Relaxed structures from a DFT study of one Re atom on free-standing graphene with a six-atom hole (one ring) whose 6 rim atoms are replaced by O

They can include metastable forms and reference structures, such as a clean host or a free molecule. Learned potentials proposed many of the starting structures, and made any amorphous part.

A slab (C60O6Re, net moment 3 μB), relaxed in r2SCAN+rVV10:
67
Lattice="14.7285 0 0 -7.3642 12.7552 0 0 0 14" pbc="T T F"
C 3.696 0.725 5.401
C 6.177 0.728 5.398
C 8.659 0.728 5.397
C 11.14 0.725 5.4
O 2.501 1.433 5.403
C 4.94 1.423 5.402
C 7.418 1.441 5.4
C 9.895 1.422 5.401
O 12.335 1.433 5.403
O 0.053 2.845 5.402
C 2.485 2.823 5.403
C 4.952 2.849 5.404
C 7.418 2.848 5.404
C 9.884 2.849 5.405
C 12.351 2.823 5.404
C -1.158 3.527 5.403
C 1.265 3.527 5.402
C 3.711 3.552 5.404
C 6.178 3.557 5.405
C 8.658 3.557 5.406
C 11.125 3.552 5.405
C -1.176 4.953 5.401
C 1.283 4.953 5.399
C 3.727 4.97 5.403
C 6.184 4.985 5.406
C 8.651 4.985 5.407
C 11.108 4.97 5.405
C -2.396 5.677 5.402
C 0.054 5.676 5.397
C 2.503 5.677 5.399
C 4.965 5.688 5.404
C 7.418 5.704 5.406
C 9.87 5.688 5.405
C -2.399 7.108 5.398
C 0.053 7.092 5.39
C 2.506 7.108 5.393
C 4.968 7.12 5.402
C 7.418 7.12 5.405
C 9.867 7.119 5.404
C -3.637 7.826 5.4
C -1.18 7.812 5.39
C 1.287 7.811 5.384
C 3.744 7.826 5.396
C 6.189 7.843 5.403
C 8.647 7.843 5.404
C -3.654 9.245 5.398
C -1.188 9.239 5.383
C 1.294 9.239 5.377
C 3.761 9.245 5.392
C 6.207 9.27 5.401
C 8.629 9.269 5.403
C -2.413 9.948 5.391
C 0.053 9.948 5.376
C 2.521 9.948 5.383
C -4.88 9.974 5.401
C 4.987 9.974 5.398
O 7.418 9.951 5.403
O -4.864 11.364 5.4
C -2.424 11.374 5.393
C 0.053 11.357 5.382
C 2.532 11.374 5.388
O 4.971 11.364 5.397
C -3.668 12.071 5.399
C -1.188 12.07 5.39
C 1.295 12.069 5.388
C 3.776 12.072 5.396
Re 0.79 9.908 8.624

A slab (C60O6Re, net moment 1 μB), relaxed in r2SCAN+rVV10:
67
Lattice="14.7285 0 0 -7.3642 12.7552 0 0 0 14" pbc="T T F"
O 12.589 1.255 5.447
Re 12.725 1.153 7.15
C 11.047 0.576 8.085
C 12.385 2.891 8.089
C 9.844 1.362 8.187
C 9.864 2.803 8.176
C 11.102 3.54 8.188
C 8.598 0.693 8.336
C 7.378 2.818 8.318
C 8.627 3.518 8.268
C -1.186 3.612 8.335
C 8.609 4.95 8.319
C 11.06 4.955 8.334
C 3.638 11.97 8.339
C 3.632 0.711 8.409
C 6.116 0.705 8.407
O 2.439 1.427 8.389
C 4.881 1.403 8.399
C 7.362 1.41 8.356
C 2.439 2.818 8.414
C 4.905 2.828 8.389
O 0.014 2.895 8.362
C 1.231 3.54 8.42
C 3.667 3.535 8.42
C 6.136 3.529 8.36
C 3.682 4.951 8.446
C 6.14 4.955 8.376
C -2.453 5.682 8.436
C 4.919 5.659 8.426
C 7.372 5.67 8.361
C 9.82 5.667 8.355
C 4.914 7.085 8.448
C 7.364 7.087 8.392
C 9.808 7.1 8.406
C 6.133 7.806 8.424
C 8.586 7.82 8.401
C 6.139 9.228 8.418
C 8.561 9.247 8.411
C 4.91 9.913 8.425
O 7.344 9.923 8.392
C -4.952 9.959 8.433
O 4.86 11.29 8.365
O -4.938 11.35 8.43
C 1.213 12.032 8.44
C -3.74 12.058 8.432
C -1.209 4.999 8.473
C 1.241 4.958 8.486
C 0.017 5.692 8.525
C 2.46 5.663 8.492
C -2.465 7.103 8.484
C -0.002 7.093 8.55
C 2.45 7.085 8.524
C -3.704 7.816 8.452
C -1.244 7.803 8.536
C 3.686 7.786 8.495
C -3.725 9.233 8.463
C -1.259 9.225 8.532
C 3.687 9.195 8.49
C -2.486 9.935 8.492
C -0.02 9.924 8.538
C 2.439 9.888 8.53
C -0.024 11.331 8.487
C 2.426 11.297 8.479
C -2.498 11.359 8.463
C -1.26 12.048 8.453
C 1.228 7.79 8.552
C 1.217 9.204 8.553

A slab (C60O6Re, net moment 1 μB), relaxed in r2SCAN+rVV10:
67
Lattice="14.7285 0 0 -7.3642 12.7552 0 0 0 14" pbc="T T F"
O 12.544 1.696 6.178
O 5.177 11.056 6.179
C 12.377 2.904 6.734
C 5.012 9.851 6.743
O 0.013 2.9 6.875
C -1.173 3.614 6.932
C 6.19 9.142 6.943
O 7.376 9.857 6.885
O 2.413 1.428 6.994
C 2.422 2.821 7.018
C 1.222 3.548 6.984
C 11.093 3.525 6.973
C 11.07 4.944 7.045
C 1.242 4.97 7.043
C 8.606 7.786 7.044
C 3.728 9.231 6.982
C 8.586 9.208 6.987
C -4.942 9.935 7.017
O -4.951 11.328 6.994
Re 12.537 -0.001 7.076
C 3.602 0.706 7.054
C 4.847 1.401 7.112
C 4.881 2.825 7.101
C 9.833 2.828 7.137
C 3.65 3.536 7.067
C 6.114 3.527 7.116
C 8.602 3.527 7.105
C 6.131 4.947 7.089
C 8.606 4.944 7.062
C -1.203 5.003 7.057
C 3.675 4.952 7.076
C 7.375 5.648 7.075
C -2.445 5.681 7.055
C 0.022 5.705 7.065
C 2.462 5.678 7.073
C 4.913 5.654 7.083
C 9.828 5.65 7.071
C -2.451 7.102 7.07
C 0.011 7.108 7.07
C 2.464 7.105 7.08
C 4.92 7.075 7.07
C 7.386 7.051 7.072
C 9.827 7.078 7.066
C -3.69 7.804 7.066
C -1.233 7.809 7.08
C 1.242 7.812 7.064
C 3.705 7.811 7.058
C 6.161 7.753 7.071
C -3.714 9.22 7.061
C -1.25 9.229 7.111
C 1.238 9.229 7.108
C -2.483 9.931 7.096
C 2.469 9.928 7.143
C -2.517 11.355 7.11
C -3.762 12.05 7.054
C 6.076 0.706 7.184
C 7.314 1.416 7.243
C 7.351 2.822 7.163
C -0.013 9.934 7.162
C -0.05 11.339 7.243
C -1.289 12.05 7.184
C 8.535 0.718 7.41
C 1.17 12.038 7.411
C 9.757 1.449 7.456
C 2.392 11.307 7.459
C 10.86 0.677 7.822
C 3.496 12.08 7.822

A slab (C60O6Re, net moment 3 μB), relaxed in r2SCAN+rVV10:
67
Lattice="14.7285 0 0 -7.3642 12.7552 0 0 0 14" pbc="T T F"
Re 12.443 0.001 6.248
C 10.629 0.672 6.285
C 3.266 12.091 6.301
O 5.477 10.993 6.633
O 12.84 1.747 6.689
C 9.656 1.463 6.842
C 2.293 11.295 6.847
C 8.464 0.716 7.099
C 5.085 9.826 7.138
C 1.099 12.041 7.099
C 9.818 2.838 7.168
C 12.448 2.924 7.17
C 3.747 9.243 7.242
C 2.455 9.918 7.163
C 11.11 3.511 7.258
C 7.278 1.418 7.391
C 8.605 3.522 7.447
C 1.241 9.234 7.442
C -0.087 11.339 7.389
C 6.047 0.706 7.514
C 7.341 2.822 7.492
C -1.148 3.643 7.549
C 11.084 4.919 7.535
C 3.72 7.836 7.527
C 6.217 9.112 7.528
C -0.022 9.935 7.489
C -1.317 12.05 7.512
C 3.579 0.708 7.648
C 4.826 1.403 7.616
O 0.03 2.932 7.6
C 6.113 3.525 7.64
C 8.617 4.927 7.62
C 9.843 5.626 7.631
C 2.479 7.13 7.627
C 1.253 7.829 7.615
C -1.251 9.231 7.637
O 7.395 9.824 7.577
C -2.538 11.353 7.613
C -3.785 12.048 7.646
O 2.397 1.442 7.673
C 2.425 2.835 7.695
C 4.876 2.827 7.662
C 3.652 3.546 7.71
C 1.235 3.576 7.686
C 6.135 4.945 7.708
C -1.189 5.021 7.707
C 1.257 4.995 7.728
C 3.68 4.963 7.714
C 7.385 5.632 7.716
C -2.439 5.674 7.665
C 2.476 5.702 7.71
C 4.918 5.661 7.715
C 7.399 7.032 7.749
C -2.446 7.096 7.715
C 0.022 7.125 7.714
C 4.926 7.082 7.659
C 9.841 7.055 7.709
C 6.175 7.735 7.699
C -3.684 7.793 7.712
C -1.229 7.812 7.706
C 8.621 7.761 7.722
C -3.712 9.21 7.706
C 8.599 9.18 7.674
C -4.939 9.921 7.689
C -2.488 9.929 7.659
O -4.967 11.314 7.667
C 0.035 5.725 7.752

A slab (C60O6Re, net moment 3 μB), relaxed in r2SCAN+rVV10:
67
Lattice="14.7285 0 0 -7.3642 12.7552 0 0 0 14" pbc="T T F"
C 3.613 0.691 5.867
C 6.094 0.694 5.875
C 8.575 0.694 5.874
C 11.055 0.691 5.866
O 2.416 1.399 5.856
C 4.857 1.389 5.872
C 7.334 1.407 5.875
C 9.812 1.389 5.872
O 12.253 1.399 5.855
O -0.03 2.812 5.855
C 2.401 2.79 5.867
C 4.868 2.815 5.873
C 7.334 2.815 5.875
C 9.801 2.815 5.872
C 12.268 2.791 5.866
C -1.242 3.494 5.866
C 1.183 3.494 5.867
C 3.628 3.518 5.872
C 6.095 3.523 5.874
C 8.574 3.523 5.874
C 11.041 3.518 5.872
C -1.259 4.92 5.872
C 1.2 4.92 5.872
C 3.644 4.937 5.874
C 11.025 4.937 5.874
C 6.101 4.951 5.875
C 8.568 4.951 5.874
C -2.479 5.644 5.874
C -0.03 5.643 5.872
C 2.42 5.644 5.874
C 4.882 5.655 5.875
C 7.334 5.671 5.874
C 9.787 5.655 5.875
C -2.482 7.075 5.875
C -0.03 7.059 5.874
C 2.423 7.075 5.875
C 4.885 7.086 5.874
C 7.334 7.087 5.872
C 9.784 7.086 5.874
C -3.72 7.793 5.874
C -1.263 7.779 5.874
C 1.204 7.779 5.874
C 3.661 7.793 5.874
C 6.105 7.81 5.872
C 8.564 7.809 5.872
C -3.736 9.212 5.872
C -1.27 9.207 5.874
C 1.21 9.207 5.874
C 3.677 9.212 5.872
C 6.122 9.236 5.866
C 8.547 9.236 5.867
C -4.963 9.939 5.867
C -2.496 9.915 5.873
C -0.03 9.915 5.875
C 2.436 9.915 5.872
C 4.904 9.939 5.866
O 7.335 9.918 5.855
O -4.948 11.33 5.856
C -2.507 11.341 5.872
C -0.03 11.322 5.875
C 2.448 11.341 5.872
O 4.889 11.331 5.855
C -3.751 12.039 5.867
C -1.271 12.036 5.875
C 1.211 12.036 5.874
C 3.691 12.039 5.866
Re 7.319 12.747 8.145

A slab (C60O6Re, net moment 1 μB), relaxed in r2SCAN+rVV10:
67
Lattice="14.7285 0 0 -7.3642 12.7552 0 0 0 14" pbc="T T F"
O 2.49 1.419 5.947
O 12.344 1.454 5.877
O 0.042 2.841 5.943
C 2.473 2.81 5.95
C 1.254 3.516 5.948
C 8.618 9.255 5.947
O 7.406 9.929 5.941
C -4.892 9.961 5.949
O 4.98 11.317 5.877
O -4.875 11.351 5.947
C 3.685 0.713 5.95
C 6.166 0.714 5.962
C 8.651 0.726 6.002
C 4.93 1.408 5.954
C 7.409 1.428 5.97
C 9.873 1.433 6.01
C 4.94 2.837 5.953
C 7.407 2.839 5.956
C 9.87 2.843 5.97
C 12.348 2.823 5.954
C -1.165 3.53 5.954
C 3.7 3.537 5.953
C 6.165 3.545 5.953
C 11.118 3.547 5.974
C 8.64 3.55 5.953
C -1.185 4.949 5.956
C 1.272 4.942 5.953
C 3.717 4.956 5.956
C 6.173 4.97 5.952
C 8.639 4.975 5.954
C 11.098 4.962 5.972
C -2.407 5.67 5.962
C 0.045 5.667 5.953
C 2.493 5.664 5.958
C 4.953 5.672 5.956
C 7.407 5.69 5.951
C 9.859 5.678 5.963
C -2.411 7.098 5.957
C 0.043 7.081 5.952
C 2.495 7.092 5.963
C 4.957 7.101 5.961
C 7.409 7.103 5.952
C 9.857 7.107 5.958
C -3.647 7.815 5.957
C -1.191 7.801 5.953
C 1.275 7.796 5.954
C 3.734 7.809 5.971
C 6.18 7.821 5.955
C 8.636 7.828 5.952
C -3.664 9.234 5.953
C -1.199 9.226 5.953
C 1.276 9.22 5.954
C 3.753 9.224 5.974
C 6.199 9.24 5.953
C -2.425 9.934 5.954
C 0.043 9.932 5.957
C 2.506 9.927 5.97
C 4.983 9.947 5.953
C 0.045 11.342 5.97
C 2.509 11.338 6.01
C -2.434 11.363 5.954
C 1.286 12.045 6.002
C -3.679 12.058 5.95
C -1.198 12.056 5.962
C 11.154 0.751 6.237
C 3.789 12.02 6.237
Re 10.87 0.007 8.123

A slab (C60O6Re, net moment 3 μB), relaxed in r2SCAN+rVV10:
67
Lattice="14.7285 0 0 -7.3642 12.7552 0 0 0 14" pbc="T T F"
C 10.718 0.789 6.253
C 3.362 12.198 6.261
Re 12.507 0.076 6.532
O 5.532 11.032 6.525
C 2.337 11.343 6.63
C 9.684 1.496 6.837
C 5.106 9.831 6.918
C 2.478 9.943 6.86
C 1.124 12.062 6.851
C 8.484 0.739 6.954
C 3.764 9.253 6.953
C 1.251 9.24 7.062
C -0.011 9.937 7.113
C -0.072 11.346 7.071
C 7.284 1.423 7.234
C 2.479 7.124 7.245
C 1.254 7.825 7.197
C 3.724 7.836 7.201
C -1.243 9.228 7.248
C -1.307 12.052 7.218
C 6.052 0.707 7.283
C 9.809 2.837 7.253
C 1.248 4.981 7.35
C 0.027 5.709 7.323
C 2.468 5.694 7.343
C 0.021 7.113 7.276
C -1.225 7.807 7.3
C 6.227 9.104 7.301
C -2.479 9.925 7.313
C -2.528 11.351 7.301
C 3.584 0.703 7.392
O 2.399 1.43 7.431
C 4.828 1.4 7.382
C 2.418 2.826 7.416
C 4.868 2.826 7.44
C 7.334 2.824 7.388
O 0.018 2.896 7.402
C 12.382 2.851 7.449
C 3.643 3.541 7.434
C 8.588 3.524 7.427
C 11.092 3.501 7.371
C -1.172 3.602 7.385
C 1.222 3.556 7.391
C 11.077 4.926 7.417
C -1.197 4.997 7.353
C 3.672 4.96 7.412
C -2.439 5.669 7.391
C -2.441 7.093 7.379
C 4.922 7.082 7.38
C -3.678 7.79 7.424
C -3.702 9.208 7.4
O 7.4 9.819 7.392
C -4.931 9.917 7.423
O -4.958 11.31 7.397
C -3.775 12.043 7.368
C 6.101 3.527 7.474
C 6.125 4.947 7.525
C 8.607 4.934 7.533
C 9.837 5.632 7.483
C 4.909 5.66 7.457
C 9.842 7.057 7.486
C 6.175 7.731 7.458
C 8.622 7.761 7.512
C 8.607 9.178 7.451
C 7.377 5.636 7.565
C 7.398 7.034 7.553
O 12.596 1.55 7.747
